Relaxed structures from a DFT study of the intrinsic stacking fault on (111) in a random zinc-blende Zn0.833Mg0.167Se alloy

They can include metastable forms and reference structures, such as a clean host or a free molecule. Learned potentials proposed many of the starting structures, and made any amorphous part.

The alloy (Mg12Se72Zn60), relaxed in r2SCAN:
144
Lattice="12.1204 -6.9977 0 0 13.9954 0 -2.0201 1.1663 19.8077" pbc="T T T"
Zn 1.999 -1.153 0.434
Mg 6.049 -1.184 0.378
Zn 0.007 2.334 0.448
Zn 3.98 2.359 0.436
Mg 8.089 2.351 0.399
Zn 2.011 5.835 0.423
Zn 6.008 5.828 0.442
Zn 10.143 5.84 0.438
Zn 0.043 9.332 0.436
Zn 4.02 9.287 0.405
Zn 8.106 9.306 0.442
Zn 10.153 -1.182 0.465
Se 8.162 -4.624 2.888
Se 2.038 -1.171 2.906
Se 6.071 -1.071 2.929
Se 10.114 -1.144 2.928
Se 0.023 2.337 2.91
Se 4.012 2.335 2.908
Se 1.992 5.837 2.888
Se 5.973 5.783 2.899
Se 10.185 5.767 2.886
Se 0 9.321 2.909
Se 3.983 9.282 2.863
Se 8.061 2.343 2.964
Mg 6.053 -3.481 3.732
Zn 10.15 -3.47 3.74
Zn 0.02 0.002 3.699
Zn 4.037 0.016 3.733
Zn 2.019 3.529 3.716
Zn 10.101 3.462 3.733
Zn 0.006 7.007 3.742
Zn 3.994 6.98 3.726
Mg 8.092 6.966 3.718
Zn 2.016 10.486 3.711
Zn 8.104 0.022 3.762
Zn 6.023 3.477 3.756
Se -0.081 14.03 6.144
Se 10.114 -3.48 6.209
Se 4.097 -0.041 6.189
Se 8.103 -0.027 6.216
Se 10.009 3.443 6.186
Se 6.031 3.488 6.22
Se 2.025 3.619 6.169
Se 0.01 7.025 6.204
Se 4.062 7.023 6.188
Se 2.099 10.471 6.173
Se 6.107 -3.52 6.283
Se 8.065 6.983 6.282
Zn 10.067 -5.802 7.035
Zn 4.095 -2.358 7.033
Zn 6.093 1.145 7.001
Zn 10.098 1.143 7.029
Mg 2.009 1.207 6.986
Zn -0.006 4.705 7.028
Zn 4.05 4.717 7.017
Zn 2.046 8.159 7.013
Mg -0.024 11.634 7.013
Zn 8.108 -2.335 7.062
Zn 8.043 4.646 7.05
Zn 6.063 8.158 7.073
Se 10.086 -5.819 9.498
Se 4.1 -2.361 9.492
Se 8.116 -2.34 9.522
Se 6.118 1.12 9.458
Se 10.121 1.141 9.491
Se 1.94 1.196 9.521
Se 0.003 4.681 9.496
Se 8.06 4.654 9.513
Se 4.047 4.757 9.477
Se 2.031 8.175 9.479
Se 6.071 8.178 9.524
Se -0.082 11.609 9.561
Zn 8.085 -4.66 10.335
Zn 6.099 -1.185 10.318
Zn 10.116 -1.169 10.335
Mg 4.046 2.35 10.335
Zn 8.106 2.307 10.275
Zn -0.046 2.363 10.336
Zn 2.012 5.857 10.31
Zn 6.07 5.866 10.325
Zn 10.059 5.851 10.319
Zn 0.007 9.283 10.327
Zn 4.047 9.319 10.32
Mg 2.006 12.804 10.387
Se 8.078 2.274 12.723
Se 8.075 -4.626 12.8
Se 6.044 -1.157 12.788
Se 10.112 -1.18 12.799
Se -0.016 2.338 12.796
Se 2.019 5.809 12.776
Se 6.063 5.916 12.784
Se 10.094 5.917 12.773
Se 0.086 9.26 12.782
Se 4.034 9.334 12.784
Se 3.97 2.285 12.881
Se 2.012 12.809 12.933
Zn 6.039 -3.483 13.582
Zn 10.106 -3.502 13.617
Zn -0.009 0.027 13.646
Zn 8.085 -0.019 13.578
Zn 1.981 3.498 13.632
Mg 10.133 3.496 13.603
Zn 0.015 6.957 13.628
Zn 4.011 7.009 13.591
Zn 8.087 7.053 13.611
Zn 4.036 -0.029 13.697
Mg 6.053 3.512 13.664
Zn 2.036 10.465 13.66
Se 8.096 0.095 16.036
Se 5.994 10.528 16.034
Se 10.16 -3.541 16.073
Se 2.001 3.492 16.091
Se -0.028 6.978 16.094
Se 3.95 6.954 16.051
Se 8.148 6.976 16.072
Se 1.998 10.47 16.117
Se 0.012 13.98 16.107
Se 4.043 0.005 16.156
Se 6.064 3.538 16.215
Se 10.126 3.502 16.16
Zn 10.138 -5.848 16.93
Mg 8.086 -2.301 16.911
Zn 2.001 1.177 16.917
Zn 6.083 1.181 16.921
Zn 10.109 1.18 16.942
Zn 0.007 4.657 16.931
Zn 3.985 4.664 16.93
Zn 1.978 8.139 16.917
Mg 6.035 8.14 16.932
Zn 4.004 11.648 16.919
Zn 8.129 4.679 16.955
Zn 0.012 11.666 16.954
Se 10.103 -5.809 19.402
Se 6.155 1.113 19.367
Se 1.94 1.22 19.378
Se 10.113 1.173 19.411
Se -0.034 4.685 19.401
Se 3.946 4.696 19.387
Se 8.178 4.712 19.402
Se 1.995 8.145 19.384
Se 4.041 11.547 19.384
Se 0.022 11.68 19.418
Se 8.093 -2.34 19.468
Se 6.057 8.127 19.498

The alloy (Mg12Se72Zn60), relaxed in r2SCAN:
144
Lattice="12.1204 -6.9977 0 0 13.9954 0 0 -2.3326 19.8063" pbc="T T T"
Mg 8.064 -4.673 0.422
Zn 2.021 -1.152 0.431
Zn 6.004 -1.142 0.435
Mg 10.117 -1.146 0.436
Zn 0.054 2.306 0.45
Zn 4.027 2.34 0.425
Zn 8.038 2.335 0.418
Zn 2.052 5.832 0.435
Zn 6.022 5.79 0.432
Zn 10.148 5.806 0.428
Zn 0.039 9.328 0.405
Zn 4.021 9.333 0.434
Se 2.04 -1.159 2.896
Se 6.033 -1.164 2.909
Se 0.018 2.345 2.919
Se 4.012 2.338 2.888
Se 7.999 2.289 2.882
Se 2.017 5.821 2.908
Se 5.994 5.783 2.883
Se 10.2 5.865 2.877
Se 0.08 9.26 2.862
Se 4.058 9.322 2.907
Se 8.088 -4.568 2.962
Se 10.083 -1.155 2.989
Zn 6.049 -3.48 3.745
Zn 0.056 0.026 3.746
Zn 4.036 0.029 3.711
Zn 2.024 3.505 3.739
Zn 6.017 3.476 3.725
Mg 10.118 3.463 3.718
Zn 0.004 6.966 3.739
Zn 4.028 6.987 3.722
Mg 8.084 7.004 3.722
Zn 2.032 10.498 3.679
Zn 10.133 -3.483 3.768
Zn 8.04 -0.013 3.757
Se 1.933 10.53 6.129
Se 6.114 -3.539 6.198
Se 10.127 -3.528 6.222
Se 12.031 -0.053 6.191
Se 0.015 0.018 6.212
Se 8.05 -0.009 6.22
Se 4.042 0.119 6.165
Se 2.03 3.525 6.203
Se 6.083 3.521 6.188
Se 4.117 6.973 6.181
Se 10.085 3.482 6.281
Se 8.131 6.973 6.278
Zn 8.115 -2.355 7.001
Mg 4.021 -2.293 6.98
Zn 2.015 1.207 7.029
Zn 6.068 1.217 7.016
Zn 0.001 4.643 7.032
Zn 4.067 4.658 7.014
Zn 12.087 4.693 7.034
Mg 1.996 8.14 7.014
Zn 6.119 8.136 7.032
Zn 10.128 -5.837 7.066
Zn 10.062 1.147 7.053
Zn 8.083 4.658 7.073
Se 10.137 -5.84 9.526
Se 8.139 -2.379 9.458
Se 3.957 -2.304 9.514
Se 2.02 1.184 9.497
Se 10.079 1.156 9.516
Se 6.066 1.262 9.475
Se 0.021 4.64 9.494
Se 4.051 4.676 9.48
Se 8.091 4.681 9.524
Se 12.104 4.679 9.498
Se 6.123 8.135 9.492
Se 1.936 8.112 9.561
Zn 8.122 -4.685 10.319
Zn 10.126 -1.192 10.276
Zn 1.975 -1.135 10.333
Mg 6.063 -1.148 10.323
Zn 0.013 2.332 10.343
Zn 4.03 2.358 10.309
Zn 8.089 2.369 10.325
Zn 12.079 2.354 10.32
Zn 2.027 5.786 10.33
Zn 6.067 5.821 10.322
Zn 10.103 5.836 10.342
Mg 4.027 9.304 10.381
Se 10.103 -1.228 12.725
Se 8.069 -4.659 12.79
Se 2.011 -1.162 12.793
Se 0.006 2.322 12.808
Se 4.039 2.304 12.775
Se 8.083 2.42 12.784
Se 2.103 5.761 12.785
Se 6.054 5.831 12.787
Se 10.092 5.868 12.809
Se -0.001 9.418 12.774
Se 5.99 -1.21 12.867
Se 4.032 9.306 12.926
Zn 10.099 -3.513 13.598
Zn 0.012 -0.006 13.609
Zn 4.005 -0.005 13.639
Mg 8.075 0.012 13.648
Zn 2.039 3.456 13.624
Zn 6.027 3.505 13.593
Zn 10.111 3.547 13.617
Mg 0.031 7 13.609
Zn 8.053 7.012 13.593
Zn 2.018 10.524 13.648
Zn 6.056 -3.525 13.673
Zn 4.056 6.963 13.659
Se 6.061 -3.481 16.124
Se 10.096 -3.385 16.063
Se 0.075 -0.047 16.061
Se 4.03 -0.012 16.102
Se 5.96 3.447 16.053
Se 2.003 3.477 16.089
Se 10.177 3.465 16.079
Se 4.015 6.971 16.116
Se 7.993 7.036 16.05
Se 2.046 10.485 16.109
Se 8.087 0.041 16.196
Se 0.016 7.019 16.166
Mg 10.117 -5.807 16.874
Zn 4.04 -2.328 16.931
Zn 8.059 -2.296 16.941
Zn 2.035 1.157 16.932
Zn 6.024 1.155 16.934
Zn 4 4.644 16.933
Mg 8.054 4.628 16.908
Zn 0.025 4.688 16.914
Zn 5.997 8.188 16.916
Zn 0.046 11.644 16.923
Zn 10.127 1.172 16.987
Zn 2.034 8.171 16.953
Se 10.184 -5.877 19.412
Se 4.012 -2.309 19.402
Se 8.004 -2.31 19.396
Se 10.106 1.14 19.448
Se 2.03 1.176 19.403
Se 6.03 1.157 19.397
Se 0.089 4.695 19.371
Se 4.049 4.672 19.403
Se 2.03 8.19 19.416
Se 5.98 8.212 19.378
Se 0.016 11.657 19.393
Se 8.076 4.555 19.461

The alloy (Mg12Se72Zn60), relaxed in r2SCAN:
144
Lattice="12.1204 -6.9977 0 0 13.9954 0 2.0201 1.1663 19.8073" pbc="T T T"
Zn 6.033 -1.162 0.435
Mg 10.095 -1.175 0.413
Zn 0.044 2.297 0.412
Zn 4.034 2.34 0.43
Mg 12.141 2.344 0.401
Zn 8.022 2.362 0.436
Zn 2.065 5.806 0.432
Zn 6.039 5.836 0.448
Zn 10.073 5.84 0.45
Zn 4.078 9.331 0.435
Zn 2.052 12.837 0.403
Zn 8.043 9.294 0.451
Se 12.218 -4.636 2.864
Se 6.075 -1.172 2.907
Se 4.058 2.339 2.895
Se 8.052 2.339 2.911
Se 2.031 5.846 2.905
Se 6.027 5.836 2.907
Se 10.028 5.79 2.906
Se 4.037 9.32 2.908
Se 8.014 9.289 2.899
Se 2.097 12.763 2.859
Se 10.113 -1.066 2.954
Se 12.104 2.339 2.964
Mg 10.11 -3.488 3.721
Zn 4.049 0.002 3.681
Zn 8.071 0.021 3.739
Zn 2.071 3.526 3.736
Zn 6.053 3.524 3.717
Zn 4.035 7.005 3.741
Zn 8.037 6.978 3.729
Mg 12.144 6.967 3.73
Zn 2.019 10.464 3.728
Zn 6.044 10.491 3.727
Zn 12.154 0.02 3.766
Zn 10.068 3.48 3.755
Se 3.953 0.034 6.13
Se 8.135 -0.04 6.194
Se 12.148 -0.027 6.219
Se 2.034 3.519 6.205
Se 10.073 3.488 6.219
Se 6.061 3.615 6.17
Se 4.046 7.025 6.204
Se 8.102 7.021 6.192
Se 1.928 10.443 6.182
Se 6.134 10.473 6.185
Se 10.153 -3.521 6.276
Se 12.107 6.983 6.289
Zn 8.139 -2.36 7.03
Zn 10.135 1.144 7
Zn 1.989 1.198 7.037
Mg 6.042 1.203 6.982
Zn 4.032 4.706 7.029
Zn 8.089 4.714 7.014
Zn 2.019 8.144 7.034
Zn 6.084 8.157 7.014
Mg 4.011 11.639 7.014
Zn 12.149 -2.336 7.063
Zn 12.083 4.644 7.054
Zn 10.103 8.159 7.073
Se 8.141 -2.363 9.49
Se 12.157 -2.34 9.523
Se 10.159 1.12 9.457
Se 2.005 1.179 9.5
Se 5.973 1.192 9.516
Se 4.038 4.682 9.498
Se 12.099 4.652 9.517
Se 8.087 4.756 9.473
Se 2.04 8.139 9.496
Se 6.068 8.173 9.48
Se 10.112 8.179 9.523
Se 3.954 11.609 9.561
Zn 12.124 -4.659 10.338
Zn 10.14 -1.185 10.315
Mg 8.081 2.347 10.322
Zn 12.146 2.305 10.281
Zn 3.993 2.366 10.338
Zn 2.032 5.83 10.345
Zn 6.052 5.854 10.306
Zn 10.108 5.867 10.322
Zn 4.046 9.285 10.333
Zn 8.086 9.317 10.317
Zn 1.978 12.85 10.322
Mg 6.045 -1.195 10.383
Se 12.126 2.269 12.731
Se 12.117 -4.624 12.803
Se 10.088 -1.157 12.784
Se 4.029 2.343 12.799
Se 2.027 5.822 12.812
Se 6.064 5.802 12.772
Se 10.106 5.919 12.781
Se 4.125 9.264 12.788
Se 8.077 9.328 12.78
Se 2.02 12.917 12.776
Se 6.051 -1.189 12.929
Se 8.008 2.282 12.866
Zn 10.076 -3.482 13.578
Zn 4.037 0.033 13.648
Zn 12.117 -0.019 13.604
Zn 2.029 3.496 13.623
Zn 6.029 3.495 13.641
Mg 10.092 3.51 13.639
Zn 4.065 6.956 13.617
Zn 8.051 7.004 13.592
Zn 12.132 7.052 13.609
Mg 2.052 10.5 13.619
Zn 8.077 -0.031 13.68
Zn 6.085 10.462 13.657
Se 10.019 -3.46 16.029
Se 4.063 -0.003 16.109
Se 8.083 0.005 16.134
Se 12.11 0.099 16.07
Se 2.086 3.453 16.081
Se 6.058 3.486 16.103
Se 7.986 6.945 16.053
Se 4.033 6.974 16.079
Se 12.191 6.975 16.07
Se 6.055 10.467 16.115
Se 10.095 3.535 16.185
Se 2.034 10.517 16.18
Zn 8.042 -2.323 16.934
Mg 12.12 -2.321 16.908
Zn 2.058 1.142 16.939
Zn 6.066 1.169 16.931
Zn 10.077 1.205 16.944
Zn 4.061 4.655 16.923
Zn 8.046 4.658 16.947
Zn 6.027 8.142 16.933
Mg 10.072 8.143 16.904
Zn 2.047 8.168 16.899
Zn 4.074 11.672 16.929
Zn 12.124 4.682 16.961
Se 2.104 8.109 19.348
Se 8.095 -2.324 19.406
Se 2.021 1.132 19.414
Se 6.063 1.19 19.402
Se 10.025 1.214 19.4
Se 4.052 4.657 19.391
Se 8.042 4.691 19.414
Se 12.042 4.704 19.412
Se 6.07 8.171 19.404
Se 4.14 11.704 19.38
Se 12.115 -2.443 19.46
Se 10.075 8.15 19.46

The alloy (Mg12Se72Zn60), relaxed in r2SCAN:
144
Lattice="12.1204 -6.9977 0 0 13.9954 0 0 -2.3326 19.8081" pbc="T T T"
Zn 10.15 -5.837 0.441
Mg 8.054 -2.354 0.447
Zn 4.019 -2.33 0.431
Zn 2.029 1.171 0.41
Zn 6.026 1.19 0.411
Mg 10.111 1.181 0.394
Zn 0.057 4.637 0.432
Zn 4.034 4.661 0.425
Zn 8.046 4.689 0.409
Zn 2.038 8.149 0.424
Zn 6.009 8.163 0.409
Zn 0.031 11.715 0.401
Se 10.191 -5.799 2.894
Se 4.051 -2.306 2.906
Se 10.09 1.067 2.94
Se 2.046 1.193 2.88
Se 6.071 1.158 2.885
Se 8.01 4.617 2.856
Se 0.03 4.65 2.896
Se 4.027 4.667 2.892
Se 1.996 8.159 2.901
Se 5.964 8.217 2.863
Se 0.058 11.727 2.858
Se 8.084 -2.353 2.999
Zn 6.044 -3.494 3.748
Zn 10.143 -3.493 3.745
Zn 0.062 0.031 3.74
Zn 4.047 0.035 3.702
Zn 12.117 -0.043 3.732
Zn 2.033 3.5 3.736
Zn 6.023 3.479 3.718
Mg 10.116 3.483 3.739
Zn 4.018 6.992 3.716
Mg 8.063 7.02 3.697
Zn 2.023 10.512 3.674
Zn 8.056 -0.022 3.778
Se 1.928 10.524 6.128
Se 6.12 -3.556 6.202
Se 10.126 -3.53 6.207
Se 12.019 -0.071 6.186
Se 0.018 0.016 6.21
Se 8.05 -0.008 6.239
Se 4.047 0.12 6.162
Se 2.03 3.517 6.203
Se 6.084 3.52 6.187
Se 4.118 6.961 6.179
Se 10.088 3.491 6.299
Se 8.131 6.98 6.26
Zn 8.117 -2.358 7.002
Mg 4.023 -2.299 6.961
Zn 2.018 1.2 7.034
Zn 6.066 1.219 7.025
Zn 0 4.63 7.034
Zn 4.065 4.648 7.019
Zn 12.094 4.695 7.047
Mg 1.99 8.127 6.996
Zn 6.116 8.123 7.038
Zn 10.129 -5.836 7.056
Zn 10.065 1.149 7.058
Zn 8.079 4.667 7.069
Se 10.137 -5.842 9.516
Se 8.14 -2.383 9.458
Se 3.957 -2.307 9.501
Se 2.023 1.179 9.501
Se 10.081 1.155 9.521
Se 6.066 1.259 9.481
Se 0.019 4.635 9.493
Se 4.049 4.672 9.484
Se 8.09 4.682 9.521
Se 12.109 4.676 9.507
Se 1.934 8.107 9.548
Se 6.122 8.128 9.494
Zn 8.122 -4.688 10.315
Mg 6.062 -1.154 10.32
Zn 10.126 -1.194 10.278
Zn 1.982 -1.14 10.339
Zn 0.013 2.327 10.338
Zn 12.083 2.349 10.325
Zn 4.031 2.355 10.316
Zn 8.089 2.37 10.322
Zn 2.024 5.785 10.327
Zn 6.066 5.816 10.327
Zn 10.104 5.836 10.335
Mg 4.022 9.302 10.372
Se 10.104 -1.226 12.727
Se 8.067 -4.657 12.784
Se 2.013 -1.164 12.799
Se 0.007 2.323 12.802
Se 4.044 2.304 12.783
Se 8.084 2.423 12.781
Se 2.099 5.762 12.782
Se 6.053 5.832 12.79
Se 10.094 5.875 12.799
Se -0.001 9.415 12.78
Se 5.99 -1.213 12.866
Se 4.028 9.304 12.919
Zn 10.099 -3.515 13.593
Zn 0.012 -0.003 13.607
Zn 4.009 -0.007 13.645
Mg 8.073 0.016 13.643
Zn 2.039 3.455 13.619
Zn 6.032 3.508 13.602
Zn 10.11 3.557 13.606
Mg 0.03 6.997 13.622
Zn 8.056 7.016 13.585
Zn 6.052 -3.529 13.67
Zn 4.052 6.963 13.655
Zn 2.018 10.521 13.654
Se 8.002 7.044 16.039
Se 6.056 -3.495 16.122
Se 10.096 -3.394 16.057
Se 0.072 -0.041 16.061
Se 4.037 -0.02 16.108
Se 2.005 3.472 16.082
Se 5.973 3.451 16.065
Se 10.168 3.488 16.065
Se 4.009 6.964 16.113
Se 2.044 10.477 16.118
Se 8.087 0.046 16.191
Se 0.012 7.005 16.183
Mg 10.117 -5.806 16.89
Zn 4.041 -2.338 16.935
Zn 8.059 -2.299 16.91
Zn 2.04 1.154 16.921
Zn 6.026 1.156 16.938
Zn 4 4.638 16.922
Zn 0.023 4.664 16.919
Mg 8.056 4.655 16.922
Zn 6 8.168 16.903
Zn 0.043 11.649 16.909
Zn 10.126 1.197 16.957
Zn 2.031 8.161 16.961
Se 10.17 -5.856 19.438
Se 4.03 -2.338 19.402
Se 8.007 -2.303 19.355
Se 2.048 1.151 19.386
Se 6.04 1.182 19.397
Se 10.108 1.28 19.405
Se 0.073 4.61 19.375
Se 4.03 4.641 19.387
Se 5.974 8.126 19.361
Se 2.017 8.156 19.422
Se 0.025 11.684 19.372
Se 8.078 4.703 19.483

The alloy (Mg12Se72Zn60), relaxed in r2SCAN:
144
Lattice="12.1204 -6.9977 0 0 13.9954 0 2.0201 1.1663 19.8074" pbc="T T T"
Mg 8.039 -2.35 0.415
Zn 2.039 1.177 0.39
Zn 6.03 1.192 0.425
Mg 10.117 1.195 0.422
Zn 0.079 4.651 0.42
Zn 4.04 4.667 0.42
Zn 8.064 4.694 0.444
Zn 12.133 4.679 0.404
Zn 2.044 8.15 0.404
Zn 6.023 8.146 0.437
Zn 10.112 8.129 0.422
Zn 4.012 11.653 0.432
Se 2.075 1.228 2.849
Se 12.213 -2.293 2.878
Se 6.07 1.192 2.905
Se 12.112 4.57 2.863
Se 4.064 4.691 2.886
Se 8.089 4.653 2.907
Se 2.042 8.148 2.875
Se 10.04 8.115 2.867
Se 6.04 8.168 2.904
Se 4.016 11.66 2.907
Se 7.99 -2.283 2.953
Se 10.109 1.146 2.982
Mg 10.103 -3.48 3.719
Zn 4.04 0.018 3.675
Zn 12.162 0.008 3.741
Zn 2.075 3.528 3.732
Zn 6.061 3.529 3.71
Zn 4.042 7.001 3.734
Zn 8.044 6.98 3.719
Mg 12.143 6.969 3.728
Zn 2.005 10.455 3.701
Zn 6.026 10.487 3.748
Zn 8.068 0.022 3.765
Zn 10.093 3.479 3.755
Se 3.946 0.031 6.128
Se 8.141 -0.043 6.217
Se 12.144 -0.03 6.203
Se 2.035 3.515 6.204
Se 10.078 3.495 6.221
Se 6.064 3.621 6.168
Se 4.044 7.018 6.202
Se 8.102 7.023 6.188
Se 1.909 10.428 6.161
Se 6.129 10.46 6.205
Se 10.155 -3.516 6.277
Se 12.109 6.986 6.29
Zn 8.136 -2.366 7.039
Zn 10.142 1.15 7.002
Zn 1.99 1.198 7.044
Mg 6.038 1.204 6.97
Zn 4.032 4.701 7.033
Zn 8.091 4.718 7.016
Zn 2.015 8.135 7.027
Zn 6.081 8.144 7.026
Mg 3.994 11.628 6.994
Zn 12.152 -2.334 7.062
Zn 12.086 4.648 7.057
Zn 10.102 8.162 7.07
Se 8.141 -2.366 9.497
Se 12.159 -2.338 9.52
Se 10.163 1.121 9.458
Se 2.007 1.18 9.505
Se 5.974 1.193 9.508
Se 4.041 4.68 9.5
Se 12.103 4.654 9.518
Se 8.089 4.757 9.475
Se 2.04 8.137 9.488
Se 6.07 8.168 9.489
Se 10.112 8.181 9.521
Se 3.951 11.608 9.546
Zn 12.123 -4.657 10.335
Zn 10.141 -1.186 10.315
Mg 8.082 2.345 10.32
Zn 12.149 2.306 10.279
Zn 3.998 2.362 10.342
Zn 2.034 5.83 10.341
Zn 6.053 5.85 10.314
Zn 10.11 5.869 10.32
Zn 4.044 9.285 10.323
Zn 8.088 9.316 10.326
Zn 1.982 12.849 10.324
Mg 6.04 -1.195 10.373
Se 12.124 2.27 12.727
Se 12.114 -4.621 12.8
Se 10.087 -1.158 12.785
Se 4.032 2.337 12.803
Se 2.027 5.82 12.805
Se 6.063 5.798 12.78
Se 10.105 5.921 12.778
Se 4.118 9.26 12.778
Se 8.075 9.329 12.79
Se 2.02 12.915 12.778
Se 6.047 -1.192 12.921
Se 8.009 2.281 12.865
Zn 10.076 -3.48 13.587
Zn 12.119 -0.019 13.597
Zn 2.03 3.494 13.614
Zn 6.032 3.49 13.649
Mg 10.092 3.513 13.639
Zn 4.06 6.955 13.618
Zn 8.05 7.002 13.595
Zn 12.131 7.056 13.603
Mg 2.05 10.496 13.616
Zn 4.038 0.026 13.656
Zn 8.072 -0.033 13.676
Zn 6.072 10.461 13.651
Se 10.027 -3.449 16.041
Se 4.066 -0.014 16.12
Se 8.082 0.001 16.128
Se 12.116 0.102 16.06
Se 2.093 3.455 16.069
Se 6.066 3.479 16.113
Se 7.989 6.944 16.057
Se 4.026 6.976 16.081
Se 12.192 6.989 16.062
Se 6.028 10.463 16.107
Se 10.105 3.546 16.185
Se 2.03 10.508 16.176
Zn 8.018 -2.336 16.906
Mg 12.141 -2.308 16.906
Zn 2.065 1.148 16.925
Zn 6.069 1.16 16.938
Zn 10.083 1.206 16.915
Zn 4.065 4.656 16.91
Zn 12.141 4.696 16.946
Zn 6.024 8.139 16.92
Mg 10.071 8.149 16.901
Zn 2.04 8.169 16.914
Zn 8.053 4.657 16.952
Zn 4.05 11.663 16.951
Se 2.042 1.17 19.394
Se 6.061 1.153 19.406
Se 10.037 1.209 19.361
Se 4.079 4.655 19.371
Se 8.075 4.684 19.416
Se 12.113 4.773 19.39
Se 2.087 8.12 19.369
Se 6.06 8.142 19.385
Se 7.984 11.605 19.365
Se 4.032 11.654 19.41
Se 12.197 -2.364 19.458
Se 10.079 8.182 19.456

The alloy (Mg12Se72Zn60), relaxed in r2SCAN:
144
Lattice="12.1204 -6.9977 0 0 13.9954 0 -2.0201 1.1663 19.8084" pbc="T T T"
Zn 10.143 -5.837 0.433
Mg 8.069 -2.351 0.423
Zn 2.03 1.168 0.427
Zn 6.027 1.189 0.415
Mg 10.117 1.19 0.41
Zn 0.055 4.643 0.433
Zn 4.038 4.661 0.424
Zn 8.059 4.672 0.424
Zn 2.036 8.15 0.411
Zn 6.011 8.138 0.398
Zn 0.014 11.69 0.439
Zn 3.996 11.669 0.39
Se 3.957 -2.283 2.847
Se 5.98 8.128 2.847
Se 10.164 -5.776 2.884
Se 6.068 1.148 2.89
Se 2.033 1.191 2.903
Se 8.07 4.56 2.878
Se 0.033 4.69 2.898
Se 4.05 4.659 2.89
Se 2.008 8.164 2.885
Se -0.021 11.662 2.912
Se 8.157 -2.298 2.965
Se 10.124 1.147 2.965
Mg 6.033 -3.48 3.733
Zn 0.013 0.013 3.693
Zn 4.043 0.012 3.706
Zn 2.033 3.528 3.712
Zn 6.043 3.463 3.732
Zn 10.089 3.467 3.734
Zn 4.003 6.982 3.718
Mg 8.083 6.972 3.713
Zn 2.006 10.493 3.706
Zn 10.166 -3.471 3.757
Zn 8.095 0.02 3.763
Zn 0.023 6.997 3.757
Se -0.085 14.025 6.142
Se 10.122 -3.482 6.225
Se 4.113 -0.052 6.169
Se 8.094 -0.02 6.22
Se 9.995 3.443 6.187
Se 6.036 3.487 6.204
Se 2.03 3.617 6.169
Se 0.015 7.018 6.22
Se 4.066 7.019 6.186
Se 2.102 10.461 6.172
Se 6.108 -3.519 6.285
Se 8.066 6.989 6.281
Zn 10.07 -5.804 7.046
Zn 4.094 -2.362 7.036
Zn 10.098 1.141 7.029
Mg 2.019 1.196 6.959
Zn 6.089 1.15 7.007
Zn 0.003 4.698 7.045
Zn 4.056 4.713 7.013
Zn 2.051 8.152 7.023
Mg -0.026 11.626 6.997
Zn 8.109 -2.331 7.059
Zn 8.037 4.652 7.054
Zn 6.062 8.158 7.074
Se 10.086 -5.821 9.507
Se 4.098 -2.361 9.493
Se 8.116 -2.338 9.52
Se 6.113 1.122 9.46
Se 10.119 1.139 9.491
Se 1.939 1.192 9.5
Se 0.004 4.679 9.509
Se 8.057 4.656 9.515
Se 4.05 4.759 9.472
Se 2.033 8.174 9.486
Se 6.071 8.181 9.525
Se -0.086 11.606 9.549
Zn 8.084 -4.657 10.337
Zn 6.099 -1.185 10.314
Zn 10.113 -1.169 10.341
Zn 8.105 2.307 10.273
Zn -0.039 2.357 10.337
Mg 4.037 2.35 10.326
Zn 10.061 5.847 10.322
Zn 2.017 5.855 10.314
Zn 6.069 5.87 10.325
Zn 0.004 9.284 10.327
Zn 4.048 9.321 10.325
Mg 1.999 12.803 10.377
Se 8.082 2.271 12.722
Se 8.075 -4.622 12.802
Se 6.046 -1.158 12.784
Se 10.107 -1.18 12.805
Se -0.005 2.334 12.799
Se 2.027 5.802 12.78
Se 6.066 5.922 12.783
Se 10.1 5.915 12.777
Se 0.081 9.257 12.782
Se 4.034 9.332 12.789
Se 3.969 2.285 12.87
Se 2.008 12.804 12.924
Zn 6.036 -3.481 13.587
Zn 10.115 -3.506 13.612
Zn 8.079 -0.017 13.591
Zn 1.988 3.494 13.646
Mg 6.054 3.514 13.642
Mg 10.13 3.495 13.613
Zn 0.02 6.951 13.619
Zn 4.013 7.007 13.6
Zn 8.093 7.056 13.607
Zn -0.004 0.024 13.656
Zn 4.032 -0.032 13.676
Zn 2.032 10.462 13.657
Se 5.98 -3.453 16.041
Se 10.176 -3.548 16.067
Se 4.036 0.005 16.128
Se 8.072 0.106 16.054
Se 2.017 3.486 16.109
Se -0.02 6.968 16.082
Se 3.952 6.951 16.063
Se 8.151 6.989 16.066
Se 1.985 10.466 16.115
Se 0.022 13.978 16.119
Se 6.065 3.548 16.189
Se 10.106 3.504 16.173
Zn 10.145 -5.851 16.931
Mg 8.099 -2.309 16.879
Zn 2.02 1.168 16.929
Zn 6.039 1.206 16.913
Zn 10.118 1.166 16.916
Zn 0.018 4.652 16.931
Zn 4.007 4.658 16.942
Zn 1.975 8.137 16.914
Mg 6.037 8.15 16.92
Zn 3.979 11.666 16.91
Zn 8.106 4.697 16.951
Zn 0 11.66 16.951
Se 10.126 -5.828 19.401
Se 8.16 -2.362 19.424
Se 2.009 1.17 19.394
Se 5.994 1.205 19.358
Se 0.027 4.647 19.397
Se 4.026 4.681 19.403
Se 8.087 4.774 19.396
Se -1.953 8.11 19.372
Se 2.004 8.134 19.376
Se 3.953 11.618 19.371
Se -0.024 11.652 19.41
Se 6.062 8.184 19.48
